Relaxed crystal structures

CaSc2Pt3 (P4/mmm), relaxed in r2SCAN:
{"group": "P4/mmm", "cell": {"a": 3.308, "c": 10.321}, "sites": [["Ca", "1a", 0, 0, 0], ["Sc", "2g", 0, 0, 0.34], ["Pt", "1d", 0.5, 0.5, 0.5], ["Pt", "2h", 0.5, 0.5, 0.1989]]}

Ca3ScPd4 (P4/mmm), relaxed in r2SCAN:
{"group": "P4/mmm", "cell": {"a": 3.405, "c": 14.192}, "sites": [["Ca", "1a", 0, 0, 0], ["Ca", "2g", 0, 0, 0.2547], ["Sc", "1b", 0, 0, 0.5], ["Pd", "2h", 0.5, 0.5, 0.1281], ["Pd", "2h", 0.5, 0.5, 0.3961]]}

Ca3ScPd4 (Pmmm), relaxed in r2SCAN:
{"group": "Pmmm", "cell": {"a": 3.427, "b": 6.995, "c": 13.818}, "sites": [["Ca", "2q", 0, 0, 0.1205], ["Ca", "2q", 0, 0, 0.3684], ["Ca", "2r", 0, 0.5, 0.3757], ["Sc", "2r", 0, 0.5, 0.1209], ["Pd", "2o", 0.5, 0.2883, 0], ["Pd", "2p", 0.5, 0.2362, 0.5], ["Pd", "4v", 0.5, 0.2792, 0.2321]]}

CaSc2Au3 (P4/mmm), relaxed in r2SCAN:
{"group": "P4/mmm", "cell": {"a": 3.45, "c": 10.42}, "sites": [["Ca", "1a", 0, 0, 0], ["Sc", "2g", 0, 0, 0.3396], ["Au", "1d", 0.5, 0.5, 0.5], ["Au", "2h", 0.5, 0.5, 0.1986]]}
